Relaxed point defects in MgGa2SiN4 (I-42m)

Each is one defect in a periodic cell, named by the atoms that it adds and removes. Nearby atoms may have rearranged, and its site needn't be the most stable one. Unless it was free, the lattice is the bulk crystal's, which may come from another functional.

Na in place of one Si atom (Ga20Mg10N40NaSi9, charge -3), relaxed in r2SCAN:
80
Lattice="-4.538 0 8.5054 -9.076 4.538 0 -6.807 -6.807 -4.2527" pbc="T T T"
Mg -15.897 -2.27 -4.149
N -8.098 -5.533 -3.19
N -10.1 -3.525 -3.249
Ga -6.759 -4.525 -2.158
Ga -13.596 -2.228 -2.181
Ga -11.357 -0.018 -2.165
Ga -11.348 -4.543 -2.143
Ga -9.086 -2.28 -2.148
N -14.651 -1.055 -1.255
N -12.339 -3.273 -1.056
N -12.336 1.266 -1.075
N -10.358 -5.816 -1.048
N -7.823 -3.264 -1.046
N -10.353 -1.281 -1.048
N -5.817 -1.276 -1.031
N -7.811 1.24 -1.029
Mg -9.089 -4.542 -0.009
Na -15.885 -2.264 -0.006
Si -11.365 -2.269 -0.009
Si -6.815 -2.289 -0.009
Mg -13.611 0.005 -0.008
Mg -9.078 -0.036 -0.04
Mg -4.557 -0.024 -0.008
Si -6.808 2.249 -0.004
Si -11.352 2.25 -0.032
N -3.334 -1.308 0.942
N -10.348 1.196 0.923
N -10.366 -3.26 1.028
N -5.814 -3.269 1.031
N -12.345 -1.262 1.031
N -7.818 -1.273 1.01
N -5.806 1.236 1.019
N -7.795 3.235 1.013
N -14.66 -3.494 1.231
N -17.117 -1.051 1.248
Ga -13.6 -2.311 2.144
Ga -9.085 -2.27 2.132
Ga -4.531 -2.279 2.115
Ga -2.287 -0.061 2.101
Ga -11.343 0.02 2.104
Ga -6.81 -0.018 2.125
Ga -9.118 2.247 2.091
Ga -11.347 -4.537 2.166
Ga -18.173 -2.222 2.179
Ga -15.931 0.013 2.153
N -10.295 3.3 3.011
N -17.164 -3.574 3.23
N -14.593 -0.984 3.224
N -10.079 -0.971 3.22
N -5.533 -1.011 3.234
N -12.609 1.002 3.23
N -8.065 0.988 3.206
N -10.145 -5.529 3.332
N -12.562 -3.536 3.314
N -8.072 -3.442 3.287
Mg -15.872 -2.279 4.15
Mg -11.338 -2.231 4.245
Si -13.614 0.006 4.242
Mg -6.796 2.269 4.235
Si -13.603 -4.548 4.277
Si -9.076 -4.498 4.251
Mg -6.794 -2.243 4.289
Si -9.067 0.018 4.252
Si -4.522 -0.003 4.259
Mg -11.34 2.27 4.275
N -10.068 -3.445 5.223
N -17.079 -0.996 5.165
N -12.615 -0.994 5.276
N -8.056 -0.966 5.293
N -14.6 1.014 5.282
N -10.074 0.989 5.297
N -5.519 0.999 5.281
N -12.616 3.533 5.3
Ga -9.072 -2.265 6.365
Ga -11.34 -0.007 6.372
Ga -6.79 0.031 6.407
Ga -13.608 2.278 6.395
Ga -9.026 2.255 6.403
N -5.787 -1.257 7.497
N -7.799 1.209 7.566

Na in place of one Si atom (Ga20Mg10N40NaSi9, charge -1, atomic moments summing to 1.4 μB), relaxed in r2SCAN:
80
Lattice="-4.538 0 8.5054 -9.076 4.538 0 -6.807 -6.807 -4.2527" pbc="T T T"
Mg -15.902 -2.275 -4.183
N -8.097 -5.534 -3.214
N -10.096 -3.528 -3.245
Ga -6.81 -4.493 -2.19
Ga -13.568 -2.276 -2.209
Ga -11.343 -0.011 -2.155
Ga -11.348 -4.544 -2.143
Ga -9.089 -2.273 -2.145
N -14.666 -1.061 -1.299
N -12.342 1.26 -1.065
N -10.348 -5.812 -1.041
N -12.347 -3.277 -1.048
N -7.823 -3.271 -1.04
N -10.353 -1.28 -1.042
N -5.813 -1.28 -1.031
N -7.81 1.241 -1.029
Mg -9.102 -4.525 -0.012
Na -15.887 -2.252 0
Si -11.362 -2.27 -0.008
Si -6.814 -2.284 -0.007
Mg -13.6 0.016 0.003
Mg -9.075 -0.036 -0.035
Mg -4.559 -0.025 -0.008
Si -6.805 2.24 -0.007
Si -11.35 2.251 -0.029
N -10.348 1.207 0.947
N -10.364 -3.262 1.03
N -5.81 -3.275 1.027
N -12.352 -1.263 1.027
N -7.815 -1.276 1.015
N -3.32 -1.303 0.963
N -5.805 1.239 1.021
N -7.798 3.24 1.003
N -14.67 -3.478 1.258
N -17.105 -1.052 1.285
Ga -9.087 -2.262 2.129
Ga -4.535 -2.278 2.122
Ga -11.344 0.011 2.112
Ga -6.806 -0.021 2.125
Ga -2.315 -0.02 2.07
Ga -9.08 2.218 2.063
Ga -11.349 -4.536 2.15
Ga -18.195 -2.263 2.199
Ga -13.58 -2.274 2.169
Ga -15.89 0.042 2.183
N -10.278 3.32 2.976
N -17.159 -3.565 3.236
N -14.595 -0.981 3.235
N -10.078 -0.977 3.222
N -5.531 -1.011 3.233
N -12.604 1.006 3.229
N -8.065 0.993 3.21
N -10.133 -5.529 3.305
N -12.571 -3.536 3.292
N -8.078 -3.461 3.274
Mg -15.867 -2.277 4.177
Mg -11.334 -2.233 4.248
Mg -6.789 2.254 4.233
Si -13.615 -4.541 4.264
Si -9.077 -4.509 4.251
Mg -6.796 -2.242 4.286
Si -13.605 0.011 4.254
Si -9.069 0.014 4.253
Si -4.526 -0.003 4.257
Mg -11.347 2.262 4.28
N -10.066 -3.468 5.241
N -17.096 -0.996 5.194
N -12.612 -0.998 5.278
N -8.06 -0.973 5.288
N -14.603 1.014 5.28
N -10.076 0.997 5.291
N -5.523 1 5.282
N -12.609 3.534 5.295
Ga -9.068 -2.257 6.369
Ga -11.341 -0.01 6.375
Ga -6.792 0.018 6.398
Ga -9.06 2.233 6.423
Ga -13.609 2.272 6.393
N -5.793 -1.264 7.491
N -7.803 1.218 7.544

Na in place of one Si atom (Ga20Mg10N40NaSi9, charge +1, atomic moments summing to 1.4 μB), loosely relaxed in r2SCAN:
80
Lattice="-4.538 0 8.5054 -9.076 4.538 0 -6.807 -6.807 -4.2527" pbc="T T T"
Mg -15.911 -2.278 -4.142
N -8.162 -5.468 -3.317
N -10.13 -3.493 -3.259
Ga -11.345 -4.542 -2.166
Ga -6.951 -4.51 -2.208
Ga -13.58 -2.411 -2.237
Ga -9.11 -2.259 -2.149
Ga -11.335 -0.002 -2.12
N -15.392 -1.799 -1.6
N -7.786 1.206 -1.066
N -10.333 -5.797 -1.03
N -12.35 -3.288 -1.039
N -7.847 -3.277 -1.026
N -10.35 -1.266 -1.014
N -5.804 -1.281 -1.015
N -12.317 1.288 -1.015
Si -6.738 2.186 -0.082
Mg -9.158 -4.471 0.013
Si -11.37 -2.263 -0.002
Si -6.828 -2.282 -0.008
Mg -4.518 -0.053 0.008
Mg -9.06 -0.028 -0.008
Si -11.304 2.274 0.018
Mg -13.547 0.098 0.05
Na -15.985 -2.275 0.438
N -7.724 3.179 0.881
N -5.82 -3.292 1.019
N -7.814 -1.292 1.037
N -12.385 -1.238 0.996
N -5.767 1.211 1.001
N -10.396 -3.237 1.061
N -3.234 -1.285 1.071
N -10.308 1.267 1.051
N -14.589 -3.526 1.272
N -8.143 -5.475 1.374
Ga -2.304 0.117 2.034
Ga -8.924 2.219 2.018
Ga -4.538 -2.276 2.138
Ga -11.333 -0.007 2.129
Ga -6.781 -0.032 2.111
Ga -11.358 -4.529 2.175
Ga -13.571 -2.254 2.185
Ga -9.092 -2.274 2.152
Ga -15.924 0.091 2.245
Ga -18.24 -2.245 2.253
N -9.559 4.025 2.632
N -17.125 -3.565 3.184
N -14.628 -0.976 3.24
N -10.081 -0.994 3.241
N -5.522 -1.013 3.24
N -12.615 0.989 3.22
N -8.038 0.994 3.214
N -12.573 -3.495 3.284
N -10.159 -5.522 3.358
N -8.112 -3.455 3.362
Si -13.667 -4.481 4.205
Mg -15.912 -2.25 4.202
Si -9.056 0.006 4.243
Si -9.109 -4.524 4.323
Mg -11.316 -2.262 4.292
Mg -6.795 -2.229 4.316
Si -13.62 -0.003 4.264
Si -4.513 -0.003 4.259
Mg -11.43 2.171 4.33
Mg -6.737 2.213 4.252
N -10.068 1.018 5.243
N -17.171 -1.01 5.322
N -12.612 -1.011 5.271
N -8.069 -0.972 5.305
N -14.609 1.009 5.291
N -5.491 0.977 5.306
N -12.568 3.532 5.274
N -10.093 -3.543 5.385
Ga -9.058 -2.25 6.398
Ga -11.328 -0.037 6.356
Ga -6.78 0.014 6.408
Ga -9.035 2.21 6.405
Ga -13.596 2.26 6.4
N -5.771 -1.266 7.502
N -7.818 1.214 7.523

Na in place of one Si atom (Ga20Mg10N40NaSi9, charge +3, atomic moments summing to 1.4 μB), loosely relaxed in r2SCAN:
80
Lattice="-4.538 0 8.5054 -9.076 4.538 0 -6.807 -6.807 -4.2527" pbc="T T T"
N -8.117 -5.498 -3.307
N -10.112 -3.513 -3.252
Ga -13.535 -2.417 -2.253
Ga -11.35 -4.543 -2.173
Ga -6.958 -4.451 -2.21
Ga -9.117 -2.249 -2.151
Ga -11.336 0.01 -2.124
N -16.324 -2.743 -1.556
N -15.42 -1.827 -1.539
N -7.794 1.219 -1.07
N -10.333 -5.786 -1.025
N -12.357 -3.292 -1.035
N -7.854 -3.27 -1.02
N -10.362 -1.263 -1.025
N -5.806 -1.281 -1.021
N -12.309 1.305 -1.027
Si -6.757 2.198 -0.082
Mg -9.187 -4.435 -0.002
Si -11.37 -2.257 -0.008
Si -6.83 -2.269 -0.008
Mg -4.534 -0.059 0.015
Mg -9.066 -0.031 -0.023
Mg -0.028 -0.001 -0.004
Si -11.298 2.285 0.006
Mg -13.5 0.16 0.079
Na -15.97 -2.32 0.592
N -7.757 3.218 0.881
N -5.823 -3.285 1.014
N -7.818 -1.283 1.032
N -12.395 -1.238 0.987
N -5.784 1.23 0.998
N -10.311 1.273 1.046
N -10.403 -3.224 1.061
N -3.224 -1.28 1.073
N -8.168 -5.445 1.395
N -14.529 -3.595 1.354
Ga -2.347 0.131 2.03
Ga -8.911 2.173 1.997
Ga -9.095 -2.258 2.144
Ga -4.538 -2.267 2.141
Ga -11.329 -0.003 2.125
Ga -6.782 -0.034 2.104
Ga -11.351 -4.524 2.153
Ga -13.525 -2.218 2.217
Ga -18.266 -2.278 2.251
Ga -15.894 0.128 2.255
N -17.124 -3.552 3.187
N -14.642 -0.992 3.229
N -10.083 -0.986 3.233
N -5.522 -1.006 3.232
N -12.636 0.967 3.196
N -8.036 1.003 3.219
N -10.134 -5.51 3.317
N -12.574 -3.513 3.278
N -8.114 -3.458 3.339
Si -13.654 -4.498 4.217
Mg -15.9 -2.257 4.224
Si -9.059 0.004 4.239
Mg -6.7 2.172 4.238
Si -9.103 -4.522 4.312
Mg -11.308 -2.254 4.283
Mg -6.798 -2.223 4.306
Si -13.63 -0.012 4.258
Si -4.515 -0.007 4.254
Mg -11.489 2.105 4.353
N -10.069 1.021 5.245
N -17.174 -1.006 5.318
N -12.616 -1.016 5.262
N -8.073 -0.971 5.293
N -14.617 1.005 5.272
N -5.481 0.968 5.313
N -12.562 3.525 5.259
N -10.09 -3.547 5.377
Ga -9.056 -2.242 6.393
Ga -11.342 -0.047 6.363
Ga -6.781 -0.004 6.39
Ga -13.611 2.246 6.384
Ga -9.069 2.15 6.453
N -5.771 -1.271 7.477
N -7.802 1.199 7.53

Na in place of one Si atom (Ga20Mg10N40NaSi9, charge -2, atomic moments summing to 0.7 μB), loosely relaxed in r2SCAN:
80
Lattice="-4.538 0 8.5054 -9.076 4.538 0 -6.807 -6.807 -4.2527" pbc="T T T"
Mg -15.904 -2.278 -4.168
N -8.099 -5.537 -3.204
N -10.097 -3.529 -3.247
Ga -6.793 -4.51 -2.178
Ga -13.58 -2.262 -2.197
Ga -11.347 -0.015 -2.158
Ga -11.348 -4.546 -2.143
Ga -9.088 -2.278 -2.147
N -14.648 -1.048 -1.283
N -12.343 -3.277 -1.051
N -12.339 1.26 -1.072
N -10.354 -5.815 -1.046
N -7.823 -3.27 -1.042
N -10.352 -1.283 -1.044
N -5.818 -1.279 -1.033
N -7.811 1.241 -1.029
Mg -9.098 -4.536 -0.013
Si -11.364 -2.271 -0.007
Si -6.814 -2.287 -0.008
Na -15.88 -2.243 -0.002
Mg -13.598 0.014 0.005
Mg -9.076 -0.035 -0.037
Mg -4.56 -0.022 -0.012
Si -11.353 2.249 -0.03
Si -6.808 2.245 -0.006
N -3.332 -1.304 0.944
N -10.348 1.199 0.93
N -10.365 -3.264 1.03
N -5.811 -3.272 1.03
N -12.347 -1.265 1.032
N -7.817 -1.276 1.012
N -5.806 1.238 1.018
N -7.799 3.237 1.008
N -14.664 -3.477 1.243
N -17.11 -1.044 1.275
Ga -9.087 -2.265 2.13
Ga -4.529 -2.275 2.118
Ga -2.297 -0.054 2.09
Ga -11.342 0.018 2.108
Ga -6.81 -0.017 2.125
Ga -9.114 2.241 2.086
Ga -11.351 -4.538 2.158
Ga -13.587 -2.296 2.161
Ga -18.184 -2.248 2.187
Ga -15.904 0.031 2.174
N -10.28 3.323 3.009
N -17.161 -3.57 3.232
N -14.593 -0.985 3.233
N -10.079 -0.976 3.222
N -5.534 -1.011 3.232
N -12.608 1.002 3.229
N -8.067 0.993 3.206
N -10.139 -5.533 3.316
N -12.562 -3.535 3.308
N -8.078 -3.454 3.28
Mg -15.869 -2.281 4.165
Si -13.608 0.008 4.249
Mg -6.797 2.263 4.235
Si -13.608 -4.545 4.269
Si -9.076 -4.509 4.251
Mg -11.333 -2.233 4.25
Mg -6.796 -2.242 4.287
Si -9.069 0.018 4.251
Si -4.525 -0.003 4.257
Mg -11.34 2.271 4.268
N -10.063 -3.462 5.236
N -17.089 -0.998 5.184
N -12.613 -0.998 5.278
N -8.06 -0.97 5.289
N -14.603 1.013 5.28
N -10.075 0.994 5.293
N -5.523 1 5.28
N -12.614 3.533 5.297
Ga -9.068 -2.259 6.369
Ga -11.341 -0.006 6.372
Ga -6.793 0.024 6.4
Ga -9.041 2.249 6.406
Ga -13.609 2.274 6.393
N -5.794 -1.262 7.49
N -7.801 1.216 7.55

Na in place of one Si atom (Ga20Mg10N40NaSi9, atomic moments summing to 2.1 μB), relaxed in r2SCAN:
80
Lattice="-4.538 0 8.5054 -9.076 4.538 0 -6.807 -6.807 -4.2527" pbc="T T T"
Mg -15.899 -2.273 -4.197
N -8.09 -5.534 -3.217
N -10.093 -3.531 -3.241
Ga -6.824 -4.474 -2.196
Ga -13.551 -2.292 -2.212
Ga -11.348 -4.546 -2.142
Ga -9.091 -2.269 -2.143
Ga -11.34 -0.005 -2.149
N -14.647 -1.042 -1.307
N -12.337 1.267 -1.063
N -10.348 -5.81 -1.034
N -12.347 -3.279 -1.042
N -7.824 -3.272 -1.036
N -10.354 -1.277 -1.039
N -5.81 -1.281 -1.032
N -7.811 1.243 -1.028
Mg -9.118 -4.508 -0.021
Si -11.359 -2.267 -0.007
Si -6.812 -2.28 -0.007
Na -15.884 -2.242 -0.024
Mg -13.578 0.038 0.013
Mg -9.075 -0.033 -0.031
Mg -4.559 -0.025 -0.009
Si -6.807 2.237 -0.004
Si -11.345 2.258 -0.029
N -10.364 -3.26 1.034
N -5.806 -3.276 1.025
N -12.352 -1.261 1.025
N -7.814 -1.275 1.014
N -3.31 -1.296 0.975
N -10.348 1.219 0.961
N -5.804 1.241 1.022
N -7.8 3.246 1.007
N -14.675 -3.479 1.263
N -17.109 -1.051 1.292
Ga -11.349 -4.536 2.144
Ga -9.085 -2.257 2.125
Ga -4.536 -2.274 2.126
Ga -11.342 0.009 2.116
Ga -6.803 -0.024 2.124
Ga -2.329 0.002 2.065
Ga -9.061 2.203 2.059
Ga -18.211 -2.289 2.205
Ga -13.567 -2.249 2.177
Ga -15.866 0.057 2.192
N -10.295 3.306 2.974
N -17.158 -3.563 3.241
N -14.601 -0.988 3.237
N -10.078 -0.982 3.221
N -5.532 -1.011 3.233
N -12.609 1 3.223
N -8.064 0.994 3.214
N -10.12 -5.529 3.289
N -12.583 -3.536 3.276
N -8.078 -3.476 3.259
Mg -15.867 -2.279 4.194
Mg -11.335 -2.235 4.244
Mg -6.776 2.237 4.225
Si -13.618 -4.539 4.261
Si -9.074 -4.512 4.251
Mg -6.798 -2.246 4.282
Si -13.607 0.01 4.257
Si -9.069 0.007 4.251
Si -4.53 -0.006 4.259
Mg -11.37 2.238 4.291
N -10.068 -3.476 5.242
N -17.102 -0.996 5.208
N -12.613 -1.002 5.276
N -8.062 -0.979 5.285
N -14.606 1.012 5.278
N -10.079 0.993 5.288
N -5.523 0.999 5.285
N -12.61 3.529 5.293
Ga -9.066 -2.256 6.37
Ga -11.346 -0.017 6.378
Ga -6.792 0.01 6.392
Ga -9.086 2.214 6.431
Ga -13.615 2.267 6.393
N -5.791 -1.26 7.491
N -7.802 1.227 7.528

Na in place of one Si atom (Ga20Mg10N40NaSi9, charge +2, atomic moments summing to 2.1 μB), loosely relaxed in r2SCAN:
80
Lattice="-4.538 0 8.5054 -9.076 4.538 0 -6.807 -6.807 -4.2527" pbc="T T T"
N -8.143 -5.479 -3.314
N -10.122 -3.502 -3.259
Ga -11.347 -4.543 -2.169
Ga -6.942 -4.514 -2.197
Ga -13.588 -2.402 -2.231
Ga -9.108 -2.259 -2.149
Ga -11.335 0.003 -2.123
N -15.387 -1.794 -1.518
N -7.787 1.214 -1.069
N -10.328 -5.795 -1.031
N -12.357 -3.287 -1.04
N -7.845 -3.28 -1.025
N -10.352 -1.265 -1.02
N -5.805 -1.279 -1.02
N -12.314 1.295 -1.024
Si -6.752 2.194 -0.075
Mg -9.181 -4.445 -0.007
Si -11.371 -2.26 -0.011
Si -6.829 -2.276 -0.013
Mg -4.521 -0.057 0.014
Mg -9.062 -0.023 -0.012
Mg -13.542 0.11 0.028
Si -11.301 2.279 0.01
Mg -9.107 4.531 0.079
Na -15.956 -2.273 0.551
N -7.74 3.199 0.884
N -5.817 -3.293 1.009
N -7.816 -1.289 1.032
N -12.391 -1.232 0.983
N -5.773 1.22 0.996
N -10.309 1.273 1.048
N -10.402 -3.23 1.06
N -3.225 -1.279 1.069
N -14.54 -3.58 1.339
N -8.176 -5.444 1.413
Ga -2.294 0.112 2.044
Ga -8.933 2.227 2.021
Ga -9.097 -2.261 2.143
Ga -4.533 -2.269 2.131
Ga -11.33 0 2.121
Ga -6.784 -0.03 2.104
Ga -11.356 -4.531 2.158
Ga -13.529 -2.213 2.207
Ga -18.273 -2.283 2.259
Ga -15.894 0.13 2.256
N -9.559 4.025 2.72
N -17.125 -3.557 3.182
N -14.637 -0.984 3.231
N -10.086 -0.993 3.236
N -5.523 -1.011 3.231
N -12.624 0.98 3.206
N -8.042 1.001 3.213
N -10.147 -5.519 3.332
N -12.582 -3.506 3.266
N -8.116 -3.46 3.342
Si -13.662 -4.492 4.213
Mg -15.912 -2.253 4.224
Si -9.058 0.004 4.234
Si -4.51 -0.007 4.248
Mg -6.708 2.18 4.228
Si -9.107 -4.526 4.319
Mg -11.313 -2.266 4.29
Mg -6.797 -2.224 4.309
Si -13.621 -0.004 4.26
Mg -11.432 2.166 4.298
N -10.076 1.02 5.233
N -17.175 -1.008 5.321
N -12.615 -1.017 5.263
N -8.074 -0.973 5.296
N -14.614 1.006 5.277
N -5.485 0.968 5.304
N -12.562 3.522 5.257
N -10.094 -3.549 5.378
Ga -9.061 -2.248 6.392
Ga -11.339 -0.04 6.354
Ga -6.776 -0.002 6.396
Ga -9.076 2.16 6.432
Ga -13.601 2.251 6.388
N -5.767 -1.269 7.489
N -7.811 1.211 7.511

Na in place of one Si atom (Ga20Mg10N40NaSi9, charge +3, atomic moments summing to 1.4 μB), loosely relaxed in HSE06:
80
Lattice="-4.538 0 8.5054 -9.076 4.538 0 -6.807 -6.807 -4.2527" pbc="T T T"
N -8.126 -5.492 -3.303
N -10.113 -3.514 -3.25
Ga -13.517 -2.426 -2.267
Ga -11.349 -4.544 -2.172
Ga -6.969 -4.432 -2.23
Ga -9.119 -2.248 -2.153
Ga -11.34 0.006 -2.127
N -16.312 -2.738 -1.566
N -15.425 -1.84 -1.552
N -7.793 1.218 -1.075
N -10.335 -5.789 -1.027
N -12.355 -3.29 -1.039
N -7.853 -3.268 -1.024
N -10.366 -1.267 -1.032
N -5.809 -1.291 -1.024
N -12.307 1.306 -1.03
Si -6.757 2.197 -0.083
Mg -9.191 -4.43 -0.004
Si -11.371 -2.255 -0.008
Si -6.828 -2.275 -0.006
Mg -4.537 -0.063 0.006
Mg -9.068 -0.041 -0.028
Mg -0.032 0.003 -0.005
Si -11.299 2.285 0.006
Mg -13.478 0.181 0.113
Na -15.982 -2.32 0.601
N -7.753 3.213 0.885
N -5.822 -3.279 1.025
N -7.815 -1.286 1.034
N -12.386 -1.236 0.995
N -5.783 1.229 0.998
N -10.31 1.274 1.043
N -10.404 -3.22 1.063
N -3.225 -1.281 1.073
N -8.173 -5.439 1.402
N -14.529 -3.594 1.351
Ga -2.364 0.14 2.015
Ga -8.901 2.155 1.984
Ga -9.093 -2.258 2.144
Ga -11.319 0 2.132
Ga -6.778 -0.039 2.104
Ga -11.352 -4.52 2.154
Ga -4.536 -2.257 2.15
Ga -13.518 -2.216 2.217
Ga -18.272 -2.279 2.259
Ga -15.893 0.134 2.261
N -17.128 -3.557 3.181
N -14.636 -0.987 3.222
N -10.075 -0.983 3.23
N -5.519 -1.002 3.235
N -12.634 0.97 3.195
N -8.035 0.998 3.215
N -10.135 -5.508 3.316
N -12.575 -3.509 3.276
N -8.114 -3.46 3.339
Si -13.655 -4.496 4.212
Mg -15.893 -2.258 4.211
Si -9.057 0.004 4.241
Mg -6.696 2.168 4.235
Si -9.102 -4.524 4.31
Mg -11.306 -2.248 4.277
Mg -6.801 -2.221 4.309
Si -13.63 -0.011 4.256
Si -4.512 -0.006 4.26
Mg -11.509 2.086 4.39
N -17.173 -1.009 5.314
N -12.618 -1.013 5.264
N -8.076 -0.971 5.299
N -14.615 1.003 5.276
N -10.068 1.014 5.25
N -5.479 0.967 5.318
N -12.568 3.527 5.271
N -10.09 -3.549 5.371
Ga -9.059 -2.248 6.39
Ga -11.341 -0.054 6.369
Ga -6.783 -0.002 6.39
Ga -13.62 2.246 6.392
Ga -9.072 2.145 6.453
N -5.776 -1.269 7.48
N -7.803 1.204 7.524

Na in place of one Si atom (Ga20Mg10N40NaSi9, charge +2, atomic moments summing to 2 μB), loosely relaxed in HSE06:
80
Lattice="-4.538 0 8.5054 -9.076 4.538 0 -6.807 -6.807 -4.2527" pbc="T T T"
N -8.148 -5.476 -3.311
N -10.122 -3.504 -3.253
Ga -11.348 -4.544 -2.168
Ga -6.94 -4.513 -2.204
Ga -13.585 -2.397 -2.235
Ga -9.107 -2.26 -2.149
Ga -11.337 0 -2.122
N -15.39 -1.798 -1.535
N -7.786 1.217 -1.073
N -10.328 -5.8 -1.036
N -12.357 -3.284 -1.044
N -7.84 -3.281 -1.03
N -10.355 -1.27 -1.025
N -5.81 -1.286 -1.026
N -12.311 1.3 -1.028
Si -6.754 2.194 -0.071
Mg -9.182 -4.445 -0.008
Si -11.374 -2.258 -0.011
Si -6.828 -2.28 -0.011
Mg -4.523 -0.06 0.01
Mg -9.063 -0.026 -0.015
Mg -13.529 0.123 0.043
Si -11.302 2.279 0.013
Mg -9.109 4.532 0.077
Na -15.954 -2.273 0.541
N -7.738 3.198 0.891
N -5.817 -3.292 1.016
N -7.815 -1.292 1.034
N -12.39 -1.232 0.99
N -5.773 1.221 0.999
N -10.311 1.272 1.049
N -10.404 -3.228 1.059
N -3.228 -1.282 1.071
N -14.54 -3.58 1.342
N -8.173 -5.446 1.416
Ga -2.296 0.109 2.038
Ga -8.936 2.225 2.017
Ga -9.098 -2.262 2.142
Ga -4.535 -2.266 2.136
Ga -11.326 0.001 2.124
Ga -6.784 -0.032 2.102
Ga -11.355 -4.529 2.157
Ga -13.524 -2.213 2.211
Ga -18.276 -2.283 2.266
Ga -15.893 0.133 2.261
N -9.556 4.027 2.705
N -17.128 -3.563 3.179
N -14.631 -0.979 3.229
N -10.079 -0.989 3.232
N -5.519 -1.004 3.229
N -12.627 0.978 3.203
N -8.043 0.999 3.206
N -10.146 -5.516 3.33
N -12.582 -3.508 3.265
N -8.117 -3.461 3.339
Si -13.663 -4.489 4.213
Mg -15.909 -2.253 4.221
Si -9.058 0.009 4.236
Mg -6.707 2.178 4.228
Si -9.104 -4.527 4.318
Mg -11.311 -2.263 4.287
Mg -6.797 -2.221 4.308
Si -13.621 -0.001 4.265
Si -4.507 -0.006 4.252
Mg -11.446 2.153 4.315
N -10.076 1.019 5.24
N -17.173 -1.008 5.321
N -12.617 -1.015 5.265
N -8.077 -0.97 5.297
N -14.616 1.006 5.284
N -5.483 0.966 5.309
N -12.564 3.525 5.266
N -10.092 -3.55 5.376
Ga -9.062 -2.249 6.389
Ga -11.34 -0.042 6.357
Ga -6.778 -0.002 6.395
Ga -9.076 2.156 6.436
Ga -13.604 2.251 6.391
N -5.773 -1.27 7.487
N -7.807 1.214 7.51

Na in place of one Si atom (Ga20Mg10N40NaSi9, charge +1, atomic moments summing to 1.3 μB), loosely relaxed in HSE06:
80
Lattice="-4.538 0 8.5054 -9.076 4.538 0 -6.807 -6.807 -4.2527" pbc="T T T"
Mg -15.913 -2.275 -4.142
N -8.169 -5.459 -3.324
N -10.125 -3.503 -3.251
Ga -11.348 -4.546 -2.162
Ga -6.945 -4.504 -2.236
Ga -13.578 -2.41 -2.242
Ga -9.105 -2.269 -2.15
Ga -11.332 -0.017 -2.119
N -15.398 -1.799 -1.653
N -7.778 1.204 -1.071
N -10.32 -5.808 -1.032
N -12.347 -3.285 -1.043
N -7.833 -3.292 -1.022
N -10.346 -1.279 -1.016
N -5.802 -1.301 -1.016
N -12.309 1.284 -1.021
Si -6.734 2.181 -0.075
Mg -13.576 -4.561 0.024
Mg -9.182 -4.452 0.002
Si -11.373 -2.263 0.002
Si -6.82 -2.29 0
Mg -4.518 -0.055 -0.005
Mg -9.057 -0.035 -0.011
Si -11.299 2.272 0.015
Mg -13.5 0.123 0.101
Na -16.059 -2.198 0.384
N -7.719 3.171 0.885
N -5.814 -3.297 1.032
N -7.807 -1.298 1.04
N -12.37 -1.241 1.012
N -5.763 1.204 1.002
N -10.309 1.262 1.047
N -10.396 -3.237 1.068
N -3.238 -1.296 1.063
N -14.656 -3.46 1.211
N -8.182 -5.44 1.447
Ga -2.31 0.111 2.006
Ga -8.928 2.217 2.014
Ga -11.317 -0.012 2.138
Ga -6.778 -0.029 2.115
Ga -11.379 -4.522 2.177
Ga -13.595 -2.292 2.155
Ga -9.093 -2.265 2.152
Ga -4.529 -2.263 2.153
Ga -18.268 -2.289 2.293
Ga -15.882 0.113 2.284
N -9.559 4.032 2.585
N -17.126 -3.577 3.183
N -14.616 -0.977 3.245
N -10.066 -0.992 3.244
N -5.518 -1.009 3.242
N -12.614 0.982 3.219
N -8.039 0.992 3.208
N -10.152 -5.516 3.345
N -12.571 -3.488 3.29
N -8.111 -3.462 3.35
Si -13.67 -4.481 4.192
Mg -15.899 -2.265 4.197
Si -9.103 -4.528 4.325
Mg -11.318 -2.256 4.281
Mg -6.793 -2.226 4.321
Si -13.615 -0.009 4.272
Si -9.05 0.012 4.251
Si -4.512 0 4.262
Mg -11.455 2.127 4.385
N -17.164 -1.014 5.313
N -12.608 -1.014 5.281
N -8.065 -0.975 5.307
N -14.607 1.005 5.297
N -10.063 1.005 5.261
N -5.491 0.981 5.301
N -12.57 3.531 5.281
N -10.086 -3.539 5.371
Ga -9.054 -2.257 6.395
Ga -11.319 -0.05 6.366
Ga -6.782 0.023 6.408
Ga -8.999 2.238 6.378
Ga -13.606 2.253 6.413
N -5.772 -1.266 7.499
N -7.821 1.21 7.522
